Relaxed surfaces of Ga2GeK (P4/nmm)

Miller indices refer to the conventional cell with roughly a = 4.4 Å, c = 18.5 Å. A slab's termination, or an adsorbate's site, needn't be the most stable one. Unless it was free, the lattice is the bulk crystal's, which may come from another functional.

A (001) slab (8 Ga, 4 Ge and 4 K atoms), relaxed in r2SCAN+rVV10:
16
Lattice="4.429 0 0 0 4.429 0 0 0 31.6826" pbc="T T F"
K 1.107 1.107 7.724
Ge 3.322 3.322 8.998
Ga 3.322 1.107 10.464
Ga 1.107 3.322 10.464
Ge 1.107 1.107 11.887
K 3.322 3.322 13.104
Ga 1.107 1.107 14.424
Ga 3.322 1.107 15.841
Ga 1.107 3.322 15.841
Ga 3.322 3.322 17.259
K 1.107 1.107 18.579
Ge 3.322 3.322 19.795
Ga 3.322 1.107 21.218
Ga 1.107 3.322 21.218
Ge 1.107 1.107 22.685
K 3.322 3.322 23.959

A (113) slab (32 Ga, 16 Ge and 16 K atoms), relaxed in r2SCAN+rVV10:
64
Lattice="6.2635 0 0 3.1317 20.8138 0 0 0 26.1698" pbc="T T F"
K 3.132 4.601 7.7
Ge 6.263 3.597 8.051
K 6.263 13.322 8.067
Ge 3.132 12.241 8.239
K 6.263 19.549 8.494
Ga 1.489 1.815 8.848
Ga 4.775 1.815 8.848
Ga 3.132 18.058 8.757
Ga 4.97 16.37 9.045
Ga 7.557 16.37 9.045
K 6.263 7.251 9.077
Ga 1.741 10.495 9.299
Ga 4.522 10.495 9.299
Ga 3.132 14.557 9.331
Ge 3.132 20.58 9.329
Ge 3.132 8.385 9.691
Ge 3.132 2.489 10.782
Ge 6.263 11.061 11.054
Ga 6.263 17.075 11.211
K 6.263 3.649 11.407
Ga 1.544 0.471 11.461
Ga 4.719 0.471 11.461
Ga 4.511 15.204 11.633
Ga 8.016 15.204 11.633
K 3.132 12.151 11.809
K 3.132 5.871 11.944
Ga 1.563 8.995 11.855
Ga 4.7 8.995 11.855
K 3.132 18.287 11.873
Ga 6.263 13.394 12.162
Ge 6.263 19.365 12.259
Ge 6.263 7.014 12.61
Ge 6.263 1.077 13.56
Ge 3.132 9.54 13.911
Ga 3.132 15.511 14.008
K 3.132 2.22 14.226
K 6.263 10.617 14.297
Ga 4.695 19.909 14.315
Ga 7.832 19.909 14.315
K 6.263 16.754 14.361
Ga 4.885 13.701 14.537
Ga 7.642 13.701 14.537
Ga 1.544 7.62 14.709
Ga 4.719 7.62 14.709
K 6.263 4.442 14.763
Ga 3.132 11.829 14.959
Ge 3.132 17.844 15.116
Ge 3.132 5.602 15.387
Ge 6.263 20.52 16.479
Ge 6.263 8.325 16.841
Ga 6.263 14.348 16.839
Ga 4.873 18.409 16.871
Ga 7.654 18.409 16.871
K 6.263 0.84 17.092
Ga 4.426 12.535 17.125
Ga 8.101 12.535 17.125
Ga 1.489 6.276 17.322
Ga 4.775 6.276 17.322
Ga 6.263 10.846 17.413
K 3.132 9.356 17.675
Ge 6.263 16.663 17.931
Ge 6.263 4.494 18.119
K 3.132 15.582 18.103
K 3.132 3.49 18.47

A (113) slab (48 Ga, 24 Ge and 24 K atoms), relaxed in r2SCAN+rVV10:
96
Lattice="6.2635 0 0 3.1317 20.8138 0 0 0 31.7589" pbc="T T F"
K 3.132 4.607 7.738
Ge 6.263 3.581 8.044
K 6.263 13.228 8.192
Ge 3.132 12.161 8.377
K 6.263 19.478 8.356
Ga 3.132 17.989 8.628
Ga 1.496 1.752 8.729
Ga 4.768 1.752 8.729
Ga 4.973 16.325 8.994
Ga 7.554 16.325 8.994
K 6.263 7.215 9.151
Ge 3.132 20.525 9.18
Ga 1.735 10.407 9.429
Ga 4.529 10.407 9.429
Ga 3.132 14.518 9.368
Ge 3.132 8.318 9.809
Ge 3.132 2.453 10.688
Ge 6.263 11.02 11.196
Ga 6.263 17.068 11.161
Ga 1.522 0.445 11.334
Ga 4.742 0.445 11.334
K 6.263 3.647 11.359
Ga 4.545 15.189 11.607
Ga 7.982 15.189 11.607
K 3.132 18.289 11.763
K 3.132 12.145 11.913
K 3.132 5.82 12.048
Ga 1.561 8.987 11.987
Ga 4.702 8.987 11.987
Ge 6.263 19.384 12.105
Ga 6.263 13.366 12.205
Ge 6.263 6.987 12.643
Ge 6.263 1.079 13.434
Ga 3.132 15.641 13.858
K 3.132 2.195 14.014
Ge 3.132 9.568 13.989
Ga 4.713 19.932 14.222
Ga 7.814 19.932 14.222
K 6.263 16.875 14.441
Ga 4.815 13.753 14.452
Ga 7.712 13.753 14.452
K 6.263 10.659 14.578
Ga 1.567 7.571 14.733
Ga 4.696 7.571 14.733
K 6.263 4.462 14.972
Ge 3.132 17.95 14.977
Ga 3.132 11.874 15.121
Ge 3.132 5.558 15.464
Ge 6.263 20.519 16.295
Ga 6.263 14.203 16.637
K 6.263 0.802 16.787
Ge 6.263 8.128 16.782
Ga 4.699 18.507 17.026
Ga 7.828 18.507 17.026
K 3.132 15.419 17.181
K 3.132 9.202 17.318
Ga 4.581 12.324 17.307
Ga 7.946 12.324 17.307
Ga 1.581 6.146 17.536
Ga 4.682 6.146 17.536
K 3.132 3.069 17.745
Ge 6.263 16.509 17.77
Ga 6.263 10.436 17.901
Ge 6.263 4.185 18.324
Ge 3.132 19.091 19.116
Ga 3.132 12.712 19.554
Ge 3.132 6.694 19.654
K 6.263 20.257 19.711
K 6.263 13.933 19.846
Ga 4.693 17.091 19.772
Ga 7.834 17.091 19.772
K 6.263 7.789 19.996
Ga 4.851 10.888 20.152
Ga 7.676 10.888 20.152
K 6.263 1.616 20.4
Ga 1.522 4.819 20.425
Ga 4.742 4.819 20.425
Ga 3.132 9.01 20.597
Ge 3.132 15.057 20.563
Ge 3.132 2.811 21.071
Ge 6.263 17.76 21.95
Ga 4.866 15.67 22.33
Ga 7.661 15.67 22.33
Ga 6.263 11.56 22.391
Ge 6.263 5.552 22.579
K 3.132 18.863 22.608
Ga 1.841 9.753 22.765
Ga 4.422 9.753 22.765
Ga 1.496 3.511 23.03
Ga 4.768 3.511 23.03
Ga 6.263 8.089 23.131
K 3.132 6.6 23.403
Ge 6.263 13.917 23.382
K 3.132 12.85 23.566
Ge 6.263 1.683 23.715
K 3.132 0.657 24.021

A (100) slab (24 Ga, 12 Ge and 12 K atoms), relaxed in r2SCAN+rVV10:
48
Lattice="4.429 0 0 0 18.5727 0 0 0 26.6324" pbc="T T F"
K 3.322 7.924 7.51
K 3.322 15.787 7.466
Ga 1.107 0.138 7.797
Ga 3.322 1.396 7.786
Ge 3.322 3.934 7.81
Ge 3.322 11.678 7.867
Ga 1.107 12.935 7.869
Ga 1.107 5.142 7.952
Ga 1.107 17.134 9.807
Ge 1.107 6.798 9.947
Ge 1.107 14.597 9.88
Ga 3.322 13.161 10.019
Ga 3.322 0.056 10.057
K 1.107 2.696 10.136
Ga 3.322 5.328 10.077
K 1.107 10.339 10.072
Ga 1.107 13.158 12.149
K 3.322 15.842 12.119
Ga 1.107 18.535 12.119
K 3.322 8.048 12.186
Ge 3.322 11.699 12.228
Ga 3.322 1.392 12.33
Ge 3.322 3.942 12.293
Ga 1.107 5.337 12.275
Ge 1.107 14.63 14.339
Ga 1.107 17.181 14.302
Ge 1.107 6.873 14.404
K 1.107 10.525 14.447
Ga 3.322 13.236 14.358
Ga 3.322 0.038 14.513
K 1.107 2.731 14.513
Ga 3.322 5.414 14.483
K 3.322 15.877 16.496
Ga 1.107 5.412 16.614
K 3.322 8.234 16.56
Ga 1.107 13.244 16.555
Ga 1.107 18.517 16.575
Ge 3.322 11.774 16.685
Ga 3.322 1.439 16.826
Ge 3.322 3.976 16.753
Ga 3.322 13.431 18.68
Ga 3.322 5.638 18.764
Ge 1.107 6.894 18.766
Ge 1.107 14.639 18.822
Ga 1.107 17.177 18.846
Ga 3.322 18.435 18.836
K 1.107 10.649 19.122
K 1.107 2.785 19.167

A (201) slab (40 Ga, 20 Ge and 20 K atoms), relaxed in r2SCAN+rVV10:
80
Lattice="4.429 0 0 0 37.4085 0 0 0 26.2644" pbc="T T F"
K 3.322 10.746 7.289
Ge 1.107 30.378 7.741
Ga 3.322 31.524 8.025
Ga 1.107 13.061 8.097
K 1.107 34.272 8.06
Ge 3.322 14.263 8.177
Ga 3.322 16.745 8.588
Ga 1.107 18 8.817
Ga 3.322 37.038 8.803
Ga 1.107 0.913 8.925
K 3.322 20.866 8.889
Ge 1.107 3.407 9.227
K 3.322 28.221 9.326
Ga 3.322 4.591 9.509
K 1.107 7.21 9.546
Ga 1.107 23.503 9.632
Ge 1.107 11.046 9.835
Ge 3.322 24.707 9.781
Ga 3.322 12.486 10.184
Ga 1.107 31.285 10.168
Ge 3.322 32.736 10.352
Ga 3.322 35.226 10.638
K 1.107 15.102 10.661
Ga 3.322 17.746 11.016
Ga 1.107 36.659 10.959
Ga 1.107 19.215 11.088
K 3.322 1.879 11.385
Ge 1.107 21.694 11.516
Ga 1.107 4.48 11.669
Ge 3.322 5.937 11.777
Ga 3.322 23.094 11.818
K 3.322 9.508 12.024
K 1.107 25.836 12.111
Ge 1.107 29.491 12.065
Ga 3.322 30.944 12.289
Ga 1.107 12.118 12.385
Ge 3.322 13.509 12.574
K 1.107 33.579 12.713
Ga 3.322 16.049 12.952
Ga 1.107 17.454 13.148
Ga 3.322 36.299 13.117
Ga 1.107 0.295 13.313
K 3.322 20.174 13.551
Ge 1.107 2.836 13.69
Ga 3.322 4.226 13.88
Ga 1.107 22.809 13.976
K 1.107 6.837 14.24
Ge 3.322 24.262 14.199
K 3.322 27.917 14.154
Ga 1.107 30.659 14.447
Ge 1.107 10.408 14.488
Ga 3.322 11.865 14.595
Ge 3.322 32.059 14.748
K 1.107 14.466 14.88
Ga 3.322 34.538 15.177
Ga 1.107 36.007 15.249
Ga 3.322 17.094 15.305
K 3.322 1.242 15.604
Ga 1.107 18.527 15.626
Ge 1.107 21.017 15.912
Ga 1.107 3.858 16.08
Ga 3.322 22.468 16.096
Ge 3.322 5.298 16.429
Ge 1.107 29.046 16.484
Ga 3.322 30.25 16.633
K 3.322 9.134 16.719
Ga 1.107 11.754 16.756
K 1.107 25.532 16.938
Ge 3.322 12.937 17.037
Ga 3.322 15.431 17.339
K 1.107 32.887 17.375
Ga 3.322 35.753 17.447
Ga 1.107 16.715 17.462
Ga 1.107 37.008 17.676
Ge 1.107 2.082 18.087
Ga 3.322 3.284 18.167
K 3.322 19.481 18.204
Ga 1.107 22.229 18.239
Ge 3.322 23.375 18.523
K 1.107 5.598 18.975

A (301) slab (56 Ga, 28 Ge and 28 K atoms), relaxed in r2SCAN+rVV10:
112
Lattice="4.429 0 0 0 55.8938 0 0 0 25.748" pbc="T T F"
K 1.107 34.311 7.695
Ga 1.107 5.29 7.993
K 3.322 10.272 7.956
Ge 3.322 6.567 8.085
Ga 3.322 37.041 8.097
Ga 1.107 38.348 8.162
Ge 1.107 40.868 8.27
K 1.107 44.904 8.307
Ge 3.322 14.28 8.508
Ga 3.322 42.065 8.512
Ga 1.107 13.057 8.572
Ga 3.322 16.8 8.734
K 3.322 21.011 8.762
Ga 1.107 18.106 8.854
Ge 1.107 48.668 8.93
K 1.107 52.73 8.992
Ga 3.322 49.921 9.058
Ga 1.107 23.809 9.383
K 3.322 28.801 9.364
Ge 3.322 25.066 9.491
Ga 3.322 55.623 9.658
Ga 1.107 0.977 9.77
Ge 1.107 3.484 9.826
Ga 1.107 31.501 9.83
Ge 3.322 32.807 9.96
Ga 3.322 4.941 10.1
Ga 3.322 35.349 10.061
Ga 1.107 36.801 10.3
K 1.107 7.726 10.375
Ge 1.107 11.275 10.476
K 3.322 39.459 10.537
Ga 1.107 42.085 10.631
Ge 3.322 43.558 10.648
Ga 3.322 12.734 10.669
K 1.107 15.346 10.934
Ga 1.107 19.481 11.035
K 3.322 47.121 11.039
Ga 3.322 18.006 11.077
Ga 1.107 49.846 11.24
Ge 1.107 22.004 11.307
Ge 3.322 51.305 11.318
Ga 3.322 23.416 11.507
Ga 3.322 53.833 11.467
K 1.107 26.194 11.827
Ge 1.107 29.825 11.833
Ga 1.107 55.351 11.889
K 3.322 2.204 12.105
Ga 3.322 31.281 12.075
Ga 1.107 4.749 12.237
K 1.107 33.906 12.327
Ge 3.322 6.21 12.44
Ga 3.322 36.588 12.506
Ga 1.107 38.002 12.581
K 3.322 9.905 12.702
Ge 1.107 40.563 12.754
Ga 1.107 12.54 12.887
Ga 3.322 41.95 12.861
Ge 3.322 13.927 12.994
K 1.107 44.585 13.046
Ga 3.322 16.488 13.167
Ga 1.107 17.903 13.242
Ge 1.107 48.28 13.309
K 3.322 20.584 13.421
Ga 3.322 49.741 13.511
K 1.107 52.286 13.643
Ga 1.107 23.209 13.673
Ge 3.322 24.665 13.915
K 3.322 28.296 13.921
Ga 3.322 55.033 13.859
Ga 1.107 31.074 14.241
Ga 1.107 0.657 14.281
Ge 1.107 3.185 14.43
Ge 3.322 32.486 14.441
Ga 3.322 4.644 14.508
K 1.107 7.369 14.709
Ga 3.322 35.009 14.713
Ga 1.107 36.484 14.671
K 3.322 39.144 14.814
Ge 1.107 10.932 15.1
Ga 3.322 12.405 15.117
Ga 1.107 41.756 15.079
K 1.107 15.031 15.211
Ge 3.322 43.215 15.272
Ga 3.322 17.689 15.448
K 3.322 46.764 15.373
Ga 1.107 49.549 15.648
Ga 1.107 19.141 15.687
Ge 1.107 21.683 15.788
Ga 3.322 22.989 15.918
Ge 3.322 51.007 15.922
Ga 3.322 53.513 15.978
Ga 1.107 54.761 16.09
Ge 1.107 29.424 16.257
K 1.107 25.689 16.384
Ga 3.322 30.681 16.365
Ga 1.107 4.569 16.69
K 3.322 1.76 16.756
Ge 3.322 5.822 16.818
Ga 3.322 36.384 16.894
K 1.107 33.479 16.986
Ga 1.107 37.69 17.014
Ga 1.107 12.425 17.236
Ge 1.107 40.21 17.24
Ga 3.322 41.433 17.176
K 3.322 9.586 17.441
Ge 3.322 13.622 17.478
Ga 3.322 16.142 17.586
Ga 1.107 17.449 17.651
Ge 1.107 47.923 17.663
K 1.107 44.218 17.792
Ga 3.322 49.2 17.755
K 3.322 20.179 18.053

A (213) slab (48 Ga, 24 Ge and 24 K atoms), relaxed in r2SCAN+rVV10:
96
Lattice="9.9034 0 0 -1.9807 19.5001 0 0 0 27.4385" pbc="T T F"
Ge 6.315 14.532 8.141
Ge 0.594 6.525 8.152
K 2.327 18.832 8.325
K 3.84 5.864 8.444
K 6.471 10.731 8.622
K -0.433 13.802 8.628
Ga 4.426 15.965 8.659
Ga 2.612 2.664 8.935
Ga 8.605 7.807 9.032
Ga 0.644 4.217 9.091
Ga 7.123 1.184 9.421
Ga 5.116 2.742 9.499
Ga 7.257 16.383 9.459
Ga 1.581 8.242 9.741
Ge 5.356 18.142 9.722
Ge 2.384 15.126 9.817
Ge -0.4 9.986 10.035
K 0.444 0.076 10.084
Ge 6.483 7.047 10.071
Ga 8.597 3.009 10.33
Ga 0.363 16.672 10.298
K 2.539 11.547 10.44
Ga 4.387 8.616 10.478
Ga 6.523 4.589 10.669
Ga 3.377 1.5 11.12
K 5.401 14.01 11.336
Ga 3.437 17.006 11.28
Ga 1.406 3.139 11.414
K -0.439 6.018 11.596
Ga 7.523 8.883 11.591
Ge -1.521 15.554 11.735
Ge 1.413 18.593 11.688
Ge 2.584 7.45 12.001
Ge 5.507 10.55 11.953
Ga 6.366 17.27 12.121
Ga 4.602 3.462 12.24
K 6.345 0.543 12.388
Ga 0.548 9.136 12.406
K 8.489 12.074 12.448
Ga 2.594 5.047 12.676
Ga 9.335 2.173 12.772
K 1.467 14.709 12.983
Ga -0.546 17.572 13.074
Ga 7.31 3.797 13.173
K 5.525 6.682 13.223
Ga 3.558 9.47 13.312
Ge 7.369 19.215 13.501
Ge 4.4 16.224 13.637
Ge 1.542 11.122 13.802
Ge 8.477 8.131 13.938
Ga 2.385 17.876 14.127
K 2.398 1.164 14.215
Ga 0.613 4.049 14.266
Ga 6.488 9.774 14.364
K 4.475 12.637 14.456
Ga 8.491 5.673 14.666
Ga 5.329 2.8 14.763
K 7.357 15.272 14.99
Ga 5.394 18.21 15.033
K 1.577 7.303 15.05
Ga 3.321 4.384 15.199
Ga -0.424 10.076 15.318
Ge 5.339 0.396 15.437
Ge 0.435 16.796 15.486
Ge 7.463 11.793 15.703
K 8.362 1.829 15.843
Ge 4.529 8.753 15.751
Ga -1.581 18.464 15.848
Ga 6.517 4.708 16.025
K 0.541 13.336 16.102
Ga 2.505 10.341 16.159
Ga 4.546 6.346 16.318
Ga 1.4 3.257 16.769
K 3.403 15.799 16.999
Ga 1.555 18.73 16.96
Ga 9.229 4.837 17.108
Ga 5.579 10.674 17.14
Ge 1.439 0.799 17.368
K 7.479 7.77 17.354
Ge 6.342 17.36 17.403
Ge 3.558 12.22 17.622
Ge 0.586 9.205 17.717
Ga 4.361 19.104 17.697
Ga 2.807 5.104 17.94
Ga 0.799 6.663 18.018
Ga 8.588 10.963 17.98
Ga 7.279 3.629 18.347
Ga 9.221 0.04 18.406
Ga 5.31 5.182 18.504
Ga 1.516 11.381 18.779
K 6.375 13.545 18.811
K -0.529 16.615 18.816
K 4.082 1.982 18.994
K 3.615 8.514 19.113
Ge 7.329 1.321 19.287
Ge -0.373 12.814 19.297

A (201) slab (40 Ga, 20 Ge and 20 K atoms), relaxed in r2SCAN+rVV10:
80
Lattice="4.429 0 0 0 37.4085 0 0 0 26.5545" pbc="T T F"
Ga 3.322 0.047 7.827
Ga 1.107 1.307 7.952
K 3.322 21.387 8.09
Ge 1.107 3.813 8.289
K 1.107 7.768 8.435
Ga 3.322 5.009 8.54
Ga 1.107 24.056 8.573
Ge 3.322 25.309 8.663
K 3.322 29.098 8.685
Ge 1.107 11.484 9.149
Ga 3.322 12.713 9.333
K 1.107 15.557 9.375
Ga 1.107 31.819 9.375
Ge 3.322 33.029 9.416
Ga 3.322 35.539 9.466
Ga 1.107 37.031 9.974
Ga 3.322 18.448 10.1
Ga 1.107 19.659 10.241
K 3.322 2.294 10.435
Ge 1.107 22.218 10.454
Ga 1.107 4.892 10.691
Ga 3.322 23.67 10.693
Ge 3.322 6.363 10.775
K 1.107 26.438 11.005
K 3.322 9.874 11.227
Ge 1.107 29.98 11.226
Ga 1.107 12.643 11.488
Ga 3.322 31.439 11.504
Ge 3.322 14.082 11.585
Ga 3.322 16.597 11.849
K 1.107 34.124 11.813
Ga 3.322 36.709 11.981
Ga 1.107 18.029 12.302
Ga 1.107 0.653 12.474
K 3.322 20.843 12.613
Ge 1.107 3.245 12.716
Ga 3.322 4.652 12.896
Ga 1.107 23.407 12.865
Ge 3.322 24.85 13.025
K 1.107 7.302 13.176
K 3.322 28.533 13.379
Ge 1.107 10.985 13.529
Ga 3.322 12.429 13.689
Ga 1.107 31.184 13.658
Ge 3.322 32.591 13.839
K 1.107 14.992 13.942
Ga 3.322 35.182 14.081
Ga 3.322 17.807 14.253
Ga 1.107 36.535 14.574
K 3.322 1.711 14.742
Ga 1.107 19.238 14.706
Ge 1.107 21.753 14.97
Ga 1.107 4.397 15.051
Ga 3.322 23.192 15.066
Ge 3.322 5.855 15.328
K 1.107 25.962 15.328
K 3.322 9.397 15.549
Ge 1.107 29.472 15.78
Ga 1.107 12.165 15.861
Ga 3.322 30.944 15.863
Ge 3.322 13.618 16.1
K 1.107 33.541 16.12
Ga 3.322 16.176 16.314
Ga 1.107 17.387 16.454
Ga 3.322 36.213 16.581
Ga 1.107 0.296 17.089
Ge 1.107 2.807 17.139
Ga 3.322 4.016 17.179
K 3.322 20.278 17.18
Ga 1.107 23.123 17.221
Ge 3.322 24.351 17.406
K 1.107 6.737 17.87
Ge 1.107 10.526 17.892
Ga 3.322 11.78 17.982
Ga 1.107 30.827 18.014
K 3.322 28.068 18.12
Ge 3.322 32.022 18.265
K 1.107 14.448 18.464
Ga 3.322 34.529 18.602
Ga 1.107 35.788 18.727

A (301) slab (56 Ga, 28 Ge and 28 K atoms), relaxed in r2SCAN+rVV10 with the first 44 atoms held:
112
Lattice="4.429 0 0 0 55.8938 0 0 0 26.4034" pbc="T T F"
K 1.107 26.112 11.265
Ga 3.322 53.876 11.251
Ga 1.107 55.28 11.362
K 3.322 2.1 11.578
Ge 1.107 29.791 11.558
Ga 3.322 31.246 11.673
Ga 1.107 4.73 11.787
Ge 3.322 6.185 11.903
K 1.107 33.875 11.882
Ga 3.322 36.59 12.098
K 3.322 9.864 12.195
Ga 1.107 37.993 12.21
Ga 1.107 12.556 12.409
Ge 1.107 40.518 12.41
Ge 3.322 13.972 12.522
Ga 3.322 41.934 12.523
Ga 3.322 16.497 12.722
K 1.107 44.626 12.737
Ga 1.107 17.9 12.834
K 3.322 20.615 13.05
Ge 1.107 48.305 13.029
Ga 3.322 49.76 13.145
Ga 1.107 23.244 13.259
Ge 3.322 24.699 13.374
K 1.107 52.39 13.354
Ga 3.322 55.104 13.57
Ga 1.107 0.614 13.681
K 3.322 28.378 13.667
Ge 1.107 3.139 13.882
Ga 1.107 31.071 13.881
Ga 3.322 4.554 13.994
Ge 3.322 32.486 13.993
K 1.107 7.246 14.208
Ga 3.322 35.011 14.194
Ga 1.107 36.414 14.305
Ge 1.107 10.926 14.501
K 3.322 39.129 14.521
Ga 3.322 12.381 14.617
Ga 1.107 41.758 14.73
K 1.107 15.01 14.826
Ge 3.322 43.213 14.846
Ga 3.322 17.725 15.041
K 3.322 46.893 15.138
Ga 1.107 19.128 15.153
K 3.322 10.848 7.418
Ga 1.107 13.195 8.09
Ge 3.322 14.394 8.074
Ga 3.322 16.896 8.307
K 3.322 21.024 8.322
Ga 1.107 18.161 8.441
Ge 1.107 48.95 8.577
K 1.107 52.804 8.676
Ga 3.322 50.099 8.804
Ga 1.107 23.742 8.885
Ge 3.322 24.98 8.97
K 3.322 28.795 8.988
Ga 3.322 55.568 9.241
Ga 1.107 0.995 9.271
Ge 1.107 3.536 9.414
Ge 3.322 32.808 9.509
Ga 3.322 4.763 9.628
Ga 1.107 31.562 9.607
K 1.107 7.413 9.664
Ga 3.322 35.374 9.733
K 3.322 39.481 9.833
Ge 1.107 11.303 9.946
Ga 1.107 36.641 9.941
Ga 3.322 12.766 10.212
K 3.322 46.953 10.251
Ga 1.107 42.214 10.417
Ge 3.322 43.445 10.413
K 1.107 15.409 10.496
Ga 1.107 19.511 10.63
Ga 3.322 18.054 10.666
Ge 1.107 22.01 10.864
Ga 1.107 49.947 10.984
Ga 3.322 23.415 11.065
Ge 3.322 51.393 11.072
Ge 1.107 21.612 15.331
Ga 1.107 49.589 15.338
Ga 3.322 23.058 15.419
Ge 3.322 50.994 15.539
Ga 1.107 54.95 15.737
Ga 3.322 53.494 15.774
K 3.322 1.701 15.907
Ge 1.107 29.559 15.99
Ga 3.322 30.791 15.987
Ga 1.107 4.344 16.191
K 1.107 26.051 16.153
Ge 3.322 5.807 16.458
Ga 3.322 36.363 16.462
K 1.107 33.523 16.571
K 3.322 9.698 16.739
Ga 1.107 37.63 16.67
Ga 1.107 12.348 16.776
Ga 3.322 41.443 16.796
Ge 1.107 40.197 16.895
Ge 3.322 13.574 16.99
Ga 3.322 16.116 17.132
Ga 1.107 17.437 17.162
K 1.107 44.21 17.415
Ge 1.107 48.024 17.434
Ga 3.322 49.263 17.519
Ga 1.107 22.906 17.599
K 3.322 20.201 17.727
Ge 3.322 24.054 17.826
Ga 3.322 54.843 17.963
Ga 1.107 0.214 18.096
K 1.107 51.98 18.081
Ge 1.107 2.717 18.33
Ga 3.322 3.916 18.313
K 1.107 6.263 18.985

A (101) slab (24 Ga, 12 Ge and 12 K atoms), relaxed in r2SCAN+rVV10:
48
Lattice="4.429 0 0 0 19.0935 0 0 0 28.1516" pbc="T T F"
K 1.107 15.274 7.894
Ga 1.107 4.612 8.054
Ge 3.322 5.87 8.302
K 3.322 9.517 8.717
Ga 3.322 17.917 8.738
Ga 1.107 0.019 9.05
Ge 1.107 2.502 9.52
Ga 1.107 12.146 9.66
Ge 3.322 13.401 9.876
Ga 3.322 3.887 10.001
Ga 3.322 15.906 10.329
K 1.107 6.65 10.742
Ga 1.107 17.308 10.937
Ge 1.107 10.165 11.307
K 3.322 0.872 11.512
Ga 3.322 11.548 11.758
Ga 1.107 3.423 12.056
K 1.107 14.152 12.384
Ge 3.322 4.818 12.529
Ga 3.322 16.757 12.904
K 3.322 8.456 13.226
Ga 1.107 18.109 13.414
Ge 1.107 1.523 13.92
Ga 1.107 11.08 13.893
Ge 3.322 12.434 14.232
Ga 3.322 2.877 14.259
Ga 3.322 14.941 14.737
K 1.107 5.501 14.925
Ga 1.107 16.293 15.248
Ge 1.107 9.139 15.623
K 3.322 18.898 15.768
Ga 3.322 10.533 16.095
Ga 1.107 2.409 16.394
K 1.107 13.084 16.639
Ge 3.322 3.792 16.844
Ga 3.322 15.742 17.214
K 3.322 7.307 17.41
Ga 1.107 17.144 17.822
Ga 1.107 10.07 18.15
Ge 1.107 0.555 18.276
Ga 3.322 1.811 18.491
Ge 3.322 11.454 18.632
Ga 3.322 13.938 19.102
K 1.107 4.44 19.434
Ga 1.107 15.133 19.413
Ge 1.107 8.087 19.85
Ga 3.322 9.345 20.098
K 3.322 17.776 20.257

A (112) slab (32 Ga, 16 Ge and 16 K atoms), relaxed in r2SCAN+rVV10 with the first 25 atoms held:
64
Lattice="6.2635 0 0 0 19.6004 0 0 0 27.2057" pbc="T T F"
Ge 0 4.962 11.443
K 3.132 6.137 11.84
Ga 3.132 15.765 11.781
Ga 1.566 11.518 12.002
Ga 4.698 11.518 12.002
Ga 1.566 3.078 12.461
Ga 4.698 3.078 12.461
K 0 8.459 12.623
Ga 0 18.432 12.681
Ge 3.132 9.635 13.019
K 3.132 0.078 13.101
Ge 0 1.232 13.491
Ga 1.566 16.598 13.715
Ga 4.698 16.598 13.715
Ge 0 12.363 13.939
K 3.132 13.517 14.329
Ge 3.132 3.961 14.411
Ga 0 14.764 14.749
K 0 5.137 14.807
Ga 1.566 10.518 14.97
Ga 4.698 10.518 14.97
Ga 1.566 2.077 15.428
Ga 4.698 2.077 15.428
K 3.132 7.458 15.59
Ga 3.132 17.432 15.649
K 3.132 14.874 7.248
Ge 0 14.033 7.9
Ga 1.852 18 8.028
Ga 4.411 18 8.028
K 0 6.815 8.279
Ge 3.132 5.733 8.546
Ga 0 16.423 8.71
Ga 1.434 12.528 9.243
Ga 4.829 12.528 9.243
K 3.132 9.389 9.453
Ga 1.631 4.083 9.575
Ga 4.632 4.083 9.575
K 0 1.034 9.738
Ga 3.132 19.399 9.79
Ge 0 10.54 10.004
Ge 3.132 2.196 10.446
Ga 1.528 17.538 10.736
Ga 4.736 17.538 10.736
Ge 3.132 13.395 10.95
K 0 14.571 11.458
K 0 18.71 15.841
Ge 0 8.621 15.985
Ge 3.132 0.196 16.499
Ga 1.499 15.651 16.711
Ga 4.765 15.651 16.711
Ge 3.132 11.461 17.007
Ge 0 2.911 17.492
Ga 3.132 13.923 17.508
K 0 12.636 17.677
Ga 1.615 9.561 17.842
Ga 4.649 9.561 17.842
K 3.132 4.129 17.985
Ga 1.421 0.909 18.242
Ga 4.843 0.909 18.242
Ga 0 16.905 18.301
Ge 3.132 7.917 18.873
K 0 6.844 19.165
K 3.132 17.574 19.409
Ge 0 18.97 19.636

A (112) slab (32 Ga, 16 Ge and 16 K atoms), relaxed in r2SCAN+rVV10:
64
Lattice="6.2635 0 0 0 19.6004 0 0 0 27.4301" pbc="T T F"
K 3.29 15.316 7.803
Ge 0.102 14.132 7.881
Ga 1.666 18.312 8.148
K 0.006 6.86 8.296
Ge 3.134 5.861 8.673
Ga 0.173 16.458 8.832
Ga 1.47 12.591 9.246
Ga 4.939 12.611 9.248
K 3.169 9.454 9.425
Ga 1.671 4.19 9.695
Ga 4.584 4.187 9.701
Ga 3.14 19.347 9.83
K 6.233 1.142 9.854
Ge 0.039 10.587 9.963
Ge 3.121 2.215 10.446
Ga 4.833 17.569 10.559
Ga 1.464 17.581 10.84
Ge 3.186 13.396 10.931
Ge 6.261 5.006 11.534
K 0.038 14.564 11.515
Ga 3.215 15.829 11.616
Ga 1.602 11.52 12.015
Ga 4.743 11.506 12.015
K 3.131 6.239 12.054
Ga 1.571 3.077 12.478
Ga 4.656 3.086 12.48
K 0.023 8.43 12.469
Ga 6.184 18.387 12.714
Ge 3.161 9.637 12.951
K 3.11 0.07 13.118
Ge 6.238 1.236 13.455
Ga 1.657 16.616 13.677
Ga 4.607 16.58 13.753
Ge 0.026 12.36 13.976
K 3.154 13.525 14.312
Ge 3.103 3.958 14.479
Ga 0.08 14.809 14.716
K 6.24 5.166 14.961
Ga 1.607 10.51 14.95
Ga 4.693 10.519 14.952
Ga 1.521 2.09 15.415
Ga 4.661 2.076 15.415
K 3.133 7.357 15.376
Ga 3.049 17.367 15.814
Ge 0.002 8.59 15.896
K 6.225 18.632 15.915
Ge 3.077 0.2 16.499
Ga 4.8 15.616 16.59
Ga 1.43 15.627 16.871
Ge 3.143 11.381 16.984
Ge 6.224 3.009 17.468
K 0.031 12.453 17.576
Ga 3.123 13.85 17.601
Ga 1.679 9.408 17.73
Ga 4.593 9.406 17.735
K 3.094 4.141 18.005
Ga 1.324 0.985 18.182
Ga 4.794 1.005 18.184
Ga 6.091 16.738 18.598
Ge 3.129 7.734 18.757
K 6.257 6.736 19.134
Ga 4.597 14.884 19.283
Ge 6.162 19.064 19.549
K 2.974 17.88 19.627
